Relaxed structures from a DFT study of SiBr2 adsorbed on Si-terminated NbSi2(10-12)

They can include metastable forms and reference structures, such as a clean host or a free molecule. Learned potentials proposed many of the starting structures, and made any amorphous part.

A slab (Br2Nb27Si61), relaxed in rev-vdW-DF2 with the first 45 atoms held:
90
Lattice="14.3393 0 0 -4.658 10.7008 0 0 0 25" pbc="T T F"
Si 10.837 1.617 6
Si 6.56 2.243 6.037
Si -0.275 5.184 6
Si 9.787 5.81 6.037
Si 2.952 8.751 6
Si -1.325 9.377 6.037
Si 13.782 0.504 6.487
Si 2.67 4.071 6.487
Si 5.897 7.638 6.487
Nb 8.364 0.541 6.881
Si 4.105 1.081 6.863
Nb 11.592 4.108 6.881
Si 7.332 4.648 6.863
Nb 0.479 7.674 6.881
Si 10.559 8.215 6.863
Nb 0.284 2.986 7.313
Nb 3.511 6.553 7.313
Nb 6.738 10.12 7.313
Nb 1.702 0.082 7.744
Nb 4.929 3.648 7.744
Nb 8.156 7.215 7.744
Si 9.119 3.031 7.763
Si -1.993 6.598 7.763
Si 1.234 10.165 7.763
Si 12.238 1.901 8.138
Si 1.126 5.468 8.138
Si 4.353 9.035 8.138
Si 6.803 2.023 8.588
Si 2.526 2.649 8.626
Si 10.03 5.59 8.588
Si 5.753 6.216 8.626
Si -1.082 9.157 8.588
Si 8.981 9.783 8.626
Si 9.748 0.911 9.076
Si -1.364 4.478 9.076
Si 1.863 8.045 9.076
Nb 4.331 0.947 9.47
Si 0.071 1.487 9.451
Nb 7.558 4.514 9.47
Si 3.298 5.054 9.451
Nb 10.785 8.081 9.47
Si 6.525 8.621 9.451
Nb 10.589 3.393 9.901
Nb -0.523 6.96 9.901
Nb 2.704 10.526 9.901
Nb 12.004 0.498 10.312
Si 5.087 3.425 10.322
Nb 0.895 4.056 10.312
Si 8.293 6.989 10.315
Nb 4.119 7.627 10.303
Si -2.793 10.556 10.32
Si 8.215 2.309 10.711
Si 11.449 5.853 10.747
Si 0.335 9.445 10.709
Si 12.833 3.074 11.177
Si 5.955 6.001 11.24
Si 1.728 6.629 11.171
Si 9.175 9.564 11.215
Si 4.949 10.196 11.179
Si 2.732 2.432 11.251
Si 5.701 1.333 11.715
Si 8.941 4.915 11.704
Si -2.173 8.453 11.726
Nb 0.314 1.389 12.034
Nb 3.543 4.948 12.034
Nb 6.759 8.514 12.028
Si 10.497 1.857 12.204
Si -0.636 5.452 12.205
Si 2.586 9.025 12.204
Nb 3.357 0.205 12.413
Nb 6.582 3.786 12.422
Nb 9.801 7.362 12.427
Nb 7.959 0.854 12.854
Si 1.177 3.802 12.95
Nb 11.193 4.437 12.934
Si 4.389 7.343 12.94
Nb 0.109 8.033 12.853
Si 12.302 0.179 12.958
Si 4.183 2.641 13.222
Si 7.414 6.222 13.229
Si -3.714 9.812 13.171
Si 8.892 3.192 13.48
Si 12.843 2.576 13.552
Si 1.726 6.184 13.566
Si -2.079 6.87 13.632
Si 4.898 9.698 13.575
Si 1.037 10.422 13.598
Si 10.21 7.06 14.892
Br 10.528 4.841 15.706
Br 9.963 8.247 16.788

A slab (Br2Nb27Si61), relaxed in rev-vdW-DF2 with the first 45 atoms held:
90
Lattice="14.3393 0 0 -4.658 10.7008 0 0 0 25" pbc="T T F"
Si 10.837 1.617 6
Si 6.56 2.243 6.037
Si -0.275 5.184 6
Si 9.787 5.81 6.037
Si 2.952 8.751 6
Si -1.325 9.377 6.037
Si 13.782 0.504 6.487
Si 2.67 4.071 6.487
Si 5.897 7.638 6.487
Nb 8.364 0.541 6.881
Si 4.105 1.081 6.863
Nb 11.592 4.108 6.881
Si 7.332 4.648 6.863
Nb 0.479 7.674 6.881
Si 10.559 8.215 6.863
Nb 0.284 2.986 7.313
Nb 3.511 6.553 7.313
Nb 6.738 10.12 7.313
Nb 1.702 0.082 7.744
Nb 4.929 3.648 7.744
Nb 8.156 7.215 7.744
Si 9.119 3.031 7.763
Si -1.993 6.598 7.763
Si 1.234 10.165 7.763
Si 12.238 1.901 8.138
Si 1.126 5.468 8.138
Si 4.353 9.035 8.138
Si 6.803 2.023 8.588
Si 2.526 2.649 8.626
Si 10.03 5.59 8.588
Si 5.753 6.216 8.626
Si -1.082 9.157 8.588
Si 8.981 9.783 8.626
Si 9.748 0.911 9.076
Si -1.364 4.478 9.076
Si 1.863 8.045 9.076
Nb 4.331 0.947 9.47
Si 0.071 1.487 9.451
Nb 7.558 4.514 9.47
Si 3.298 5.054 9.451
Nb 10.785 8.081 9.47
Si 6.525 8.621 9.451
Nb 10.589 3.393 9.901
Nb -0.523 6.96 9.901
Nb 2.704 10.526 9.901
Nb 12.004 0.493 10.303
Si 5.092 3.43 10.322
Nb 0.891 4.062 10.306
Si 8.305 6.988 10.32
Nb 4.119 7.628 10.313
Si -2.814 10.572 10.314
Si 8.223 2.305 10.709
Si 11.45 5.872 10.71
Si 0.345 9.424 10.739
Si 2.713 2.428 11.223
Si 12.835 3.051 11.176
Si 1.722 6.639 11.178
Si 9.186 9.566 11.224
Si 4.953 10.201 11.178
Si 5.957 6 11.252
Si 5.736 1.326 11.695
Si 8.929 4.893 11.711
Si -2.186 8.501 11.712
Nb 0.315 1.38 12.035
Nb 3.535 4.956 12.041
Nb 6.771 8.517 12.036
Si 10.465 1.883 12.204
Si -0.595 5.421 12.207
Si 2.59 9.019 12.202
Nb 3.391 0.22 12.396
Nb 6.591 3.774 12.41
Nb 9.806 7.345 12.4
Si 12.283 0.209 12.945
Nb 7.978 0.888 12.871
Nb 11.185 4.407 12.854
Si 4.4 7.369 12.95
Nb 0.073 8.021 12.935
Si 1.182 3.757 12.96
Si 4.2 2.667 13.15
Si 7.419 6.208 13.217
Si -3.738 9.78 13.286
Si -2.225 6.729 13.448
Si 12.806 2.575 13.578
Si 8.921 3.287 13.603
Si 1.728 6.17 13.563
Si 4.938 9.739 13.578
Si 1.092 10.439 13.585
Si -1.898 10.384 14.788
Br -0.801 8.447 15.698
Br 2.043 0.747 16.628

A slab (Br2Nb27Si61), relaxed in rev-vdW-DF2 with the first 45 atoms held:
90
Lattice="14.3393 0 0 -4.658 10.7008 0 0 0 25" pbc="T T F"
Si 10.837 1.617 6
Si 6.56 2.243 6.037
Si -0.275 5.184 6
Si 9.787 5.81 6.037
Si 2.952 8.751 6
Si -1.325 9.377 6.037
Si 13.782 0.504 6.487
Si 2.67 4.071 6.487
Si 5.897 7.638 6.487
Nb 8.364 0.541 6.881
Si 4.105 1.081 6.863
Nb 11.592 4.108 6.881
Si 7.332 4.648 6.863
Nb 0.479 7.674 6.881
Si 10.559 8.215 6.863
Nb 0.284 2.986 7.313
Nb 3.511 6.553 7.313
Nb 6.738 10.12 7.313
Nb 1.702 0.082 7.744
Nb 4.929 3.648 7.744
Nb 8.156 7.215 7.744
Si 9.119 3.031 7.763
Si -1.993 6.598 7.763
Si 1.234 10.165 7.763
Si 12.238 1.901 8.138
Si 1.126 5.468 8.138
Si 4.353 9.035 8.138
Si 6.803 2.023 8.588
Si 2.526 2.649 8.626
Si 10.03 5.59 8.588
Si 5.753 6.216 8.626
Si -1.082 9.157 8.588
Si 8.981 9.783 8.626
Si 9.748 0.911 9.076
Si -1.364 4.478 9.076
Si 1.863 8.045 9.076
Nb 4.331 0.947 9.47
Si 0.071 1.487 9.451
Nb 7.558 4.514 9.47
Si 3.298 5.054 9.451
Nb 10.785 8.081 9.47
Si 6.525 8.621 9.451
Nb 10.589 3.393 9.901
Nb -0.523 6.96 9.901
Nb 2.704 10.526 9.901
Nb 11.998 0.496 10.306
Si 5.092 3.439 10.311
Nb 0.9 4.059 10.309
Si 8.312 6.988 10.318
Nb 4.122 7.616 10.297
Si -2.79 10.558 10.333
Si 8.226 2.298 10.703
Si 11.448 5.871 10.707
Si 0.323 9.431 10.713
Si 12.832 3.072 11.178
Si 5.953 6 11.245
Si 1.717 6.629 11.174
Si 9.149 9.538 11.194
Si 4.954 10.194 11.17
Si 2.711 2.418 11.311
Si 5.688 1.316 11.729
Si 8.952 4.895 11.703
Si -2.184 8.46 11.722
Nb 0.288 1.376 12.028
Nb 3.537 4.968 12.024
Nb 6.759 8.511 12.038
Si 10.462 1.895 12.208
Si -0.665 5.456 12.209
Si 2.618 9.015 12.201
Nb 6.617 3.773 12.372
Nb 9.814 7.327 12.399
Nb 3.309 0.187 12.479
Nb 0.083 8.003 12.849
Si 12.266 0.226 12.943
Nb 7.976 0.89 12.85
Si 1.121 3.794 12.947
Nb 11.196 4.452 12.861
Si 4.396 7.35 12.941
Si 4.32 2.786 13.219
Si 7.436 6.205 13.193
Si -3.813 9.758 13.159
Si 12.788 2.585 13.578
Si 8.924 3.286 13.596
Si 1.706 6.171 13.577
Si -2.179 6.853 13.611
Si 4.945 9.75 13.563
Si 1.034 10.361 13.595
Si 4.845 1.371 14.986
Br 2.693 0.477 15.373
Br 5.668 1.981 16.991

A slab (Br2Nb27Si61), relaxed in rev-vdW-DF2 with the first 45 atoms held:
90
Lattice="14.3393 0 0 -4.658 10.7008 0 0 0 25" pbc="T T F"
Si 10.837 1.617 6
Si 6.56 2.243 6.037
Si -0.275 5.184 6
Si 9.787 5.81 6.037
Si 2.952 8.751 6
Si -1.325 9.377 6.037
Si 13.782 0.504 6.487
Si 2.67 4.071 6.487
Si 5.897 7.638 6.487
Nb 8.364 0.541 6.881
Si 4.105 1.081 6.863
Nb 11.592 4.108 6.881
Si 7.332 4.648 6.863
Nb 0.479 7.674 6.881
Si 10.559 8.215 6.863
Nb 0.284 2.986 7.313
Nb 3.511 6.553 7.313
Nb 6.738 10.12 7.313
Nb 1.702 0.082 7.744
Nb 4.929 3.648 7.744
Nb 8.156 7.215 7.744
Si 9.119 3.031 7.763
Si -1.993 6.598 7.763
Si 1.234 10.165 7.763
Si 12.238 1.901 8.138
Si 1.126 5.468 8.138
Si 4.353 9.035 8.138
Si 6.803 2.023 8.588
Si 2.526 2.649 8.626
Si 10.03 5.59 8.588
Si 5.753 6.216 8.626
Si -1.082 9.157 8.588
Si 8.981 9.783 8.626
Si 9.748 0.911 9.076
Si -1.364 4.478 9.076
Si 1.863 8.045 9.076
Nb 4.331 0.947 9.47
Si 0.071 1.487 9.451
Nb 7.558 4.514 9.47
Si 3.298 5.054 9.451
Nb 10.785 8.081 9.47
Si 6.525 8.621 9.451
Nb 10.589 3.393 9.901
Nb -0.523 6.96 9.901
Nb 2.704 10.526 9.901
Nb 11.997 0.496 10.301
Si 5.086 3.426 10.319
Nb 0.897 4.06 10.319
Si 8.308 6.985 10.321
Nb 4.124 7.626 10.308
Si -2.776 10.566 10.341
Si 8.218 2.315 10.709
Si 11.44 5.873 10.712
Si 0.321 9.451 10.724
Si 1.741 6.624 11.149
Si 12.83 3.067 11.182
Si 9.153 9.544 11.184
Si 4.953 10.19 11.161
Si 2.723 2.412 11.251
Si 5.954 6 11.264
Si 5.705 1.332 11.702
Si 8.933 4.894 11.713
Si -2.186 8.483 11.723
Nb 0.286 1.376 12.029
Nb 3.544 4.946 12.034
Nb 6.761 8.512 12.035
Si 10.461 1.897 12.205
Si -0.649 5.434 12.2
Si 2.555 9.031 12.187
Nb 6.585 3.769 12.408
Nb 9.804 7.344 12.413
Nb 3.337 0.213 12.504
Nb 7.977 0.886 12.848
Si 12.264 0.216 12.934
Nb 11.187 4.435 12.866
Si 4.365 7.384 12.945
Nb 0.09 7.982 12.858
Si 1.159 3.737 12.967
Si 4.201 2.677 13.191
Si 7.432 6.202 13.214
Si -3.831 9.79 13.165
Si 1.674 6.085 13.527
Si -2.217 6.816 13.54
Si 12.777 2.573 13.582
Si 8.917 3.297 13.604
Si 4.978 9.772 13.558
Si 1.12 10.469 13.645
Si -0.182 8.992 15.125
Br -1.844 10.607 15.445
Br 0.555 8.592 17.208

A slab (Br2Nb27Si61), relaxed in rev-vdW-DF2 with the first 45 atoms held:
90
Lattice="14.3393 0 0 -4.658 10.7008 0 0 0 25" pbc="T T F"
Si 10.837 1.617 6
Si 6.56 2.243 6.037
Si -0.275 5.184 6
Si 9.787 5.81 6.037
Si 2.952 8.751 6
Si -1.325 9.377 6.037
Si 13.782 0.504 6.487
Si 2.67 4.071 6.487
Si 5.897 7.638 6.487
Nb 8.364 0.541 6.881
Si 4.105 1.081 6.863
Nb 11.592 4.108 6.881
Si 7.332 4.648 6.863
Nb 0.479 7.674 6.881
Si 10.559 8.215 6.863
Nb 0.284 2.986 7.313
Nb 3.511 6.553 7.313
Nb 6.738 10.12 7.313
Nb 1.702 0.082 7.744
Nb 4.929 3.648 7.744
Nb 8.156 7.215 7.744
Si 9.119 3.031 7.763
Si -1.993 6.598 7.763
Si 1.234 10.165 7.763
Si 12.238 1.901 8.138
Si 1.126 5.468 8.138
Si 4.353 9.035 8.138
Si 6.803 2.023 8.588
Si 2.526 2.649 8.626
Si 10.03 5.59 8.588
Si 5.753 6.216 8.626
Si -1.082 9.157 8.588
Si 8.981 9.783 8.626
Si 9.748 0.911 9.076
Si -1.364 4.478 9.076
Si 1.863 8.045 9.076
Nb 4.331 0.947 9.47
Si 0.071 1.487 9.451
Nb 7.558 4.514 9.47
Si 3.298 5.054 9.451
Nb 10.785 8.081 9.47
Si 6.525 8.621 9.451
Nb 10.589 3.393 9.901
Nb -0.523 6.96 9.901
Nb 2.704 10.526 9.901
Nb 12.006 0.495 10.308
Si 5.087 3.427 10.322
Nb 0.891 4.062 10.312
Si 8.316 6.998 10.322
Nb 4.124 7.631 10.315
Si -2.805 10.555 10.319
Si 8.221 2.322 10.707
Si 11.445 5.872 10.711
Si 0.329 9.423 10.705
Si 4.959 10.199 11.145
Si 2.721 2.431 11.232
Si 12.836 3.069 11.181
Si 1.722 6.635 11.186
Si 5.949 6.004 11.263
Si 9.18 9.568 11.261
Si 5.727 1.319 11.712
Si 8.939 4.904 11.7
Si -2.18 8.463 11.715
Nb 0.314 1.386 12.037
Nb 3.535 4.952 12.036
Nb 6.763 8.511 12.039
Si 10.462 1.905 12.198
Si -0.652 5.459 12.212
Si 2.559 9.039 12.212
Nb 3.352 0.214 12.402
Nb 6.585 3.778 12.404
Nb 9.814 7.342 12.409
Si 12.269 0.238 12.939
Nb 8.002 0.897 12.883
Nb 11.186 4.446 12.869
Nb 0.078 8.007 12.864
Si 1.162 3.781 12.953
Si 4.347 7.348 12.96
Si 4.168 2.658 13.184
Si 7.434 6.2 13.21
Si -3.682 9.777 13.21
Si 4.921 9.692 13.512
Si 12.818 2.607 13.581
Si 8.923 3.319 13.608
Si 1.665 6.133 13.582
Si -2.2 6.853 13.597
Si 0.942 10.382 13.604
Si 7.233 0.677 15.285
Br 6.173 2.196 16.568
Br 2.93 9.626 16.668
